Relaxed crystal structures

TaCuGa2 (I4/mmm), relaxed in r2SCAN:
{"group": "I4/mmm", "cell": {"a": 3.745, "c": 8.598}, "sites": [["Ta", "2a", 0, 0, 0], ["Cu", "2b", 0, 0, 0.5], ["Ga", "4d", 0, 0.5, 0.25]]}

Ta5Ru (C2/m), relaxed in r2SCAN:
{"group": "C2/m", "cell": {"a": 10.308, "b": 3.248, "c": 6.499, "beta": 109.02}, "sites": [["Ta", "2a", 0, 0, 0], ["Ta", "4i", 0.3357, 0, 0.1727], ["Ta", "4i", 0.3379, 0, 0.664], ["Ru", "2c", 0, 0, 0.5]]}

Ta5Os (C2/m), relaxed in r2SCAN:
{"group": "C2/m", "cell": {"a": 10.343, "b": 3.238, "c": 6.521, "beta": 109.15}, "sites": [["Ta", "2a", 0, 0, 0], ["Ta", "4i", 0.3359, 0, 0.1727], ["Ta", "4i", 0.3376, 0, 0.6639], ["Os", "2c", 0, 0, 0.5]]}

Ta3Nb2Ru (C2/m), relaxed in r2SCAN:
{"group": "C2/m", "cell": {"a": 10.263, "b": 3.257, "c": 6.49, "beta": 108.22}, "sites": [["Ta", "2a", 0, 0, 0], ["Nb", "4i", 0.3357, 0, 0.1718], ["Ta", "4i", 0.3369, 0, 0.6632], ["Ru", "2c", 0, 0, 0.5]]}

TaCuGa2 (P4/mmm), relaxed in revTPSS:
{"group": "P4/mmm", "cell": {"a": 3.905, "c": 3.76}, "sites": [["Ta", "1a", 0, 0, 0], ["Cu", "1c", 0.5, 0.5, 0], ["Ga", "2e", 0, 0.5, 0.5]]}
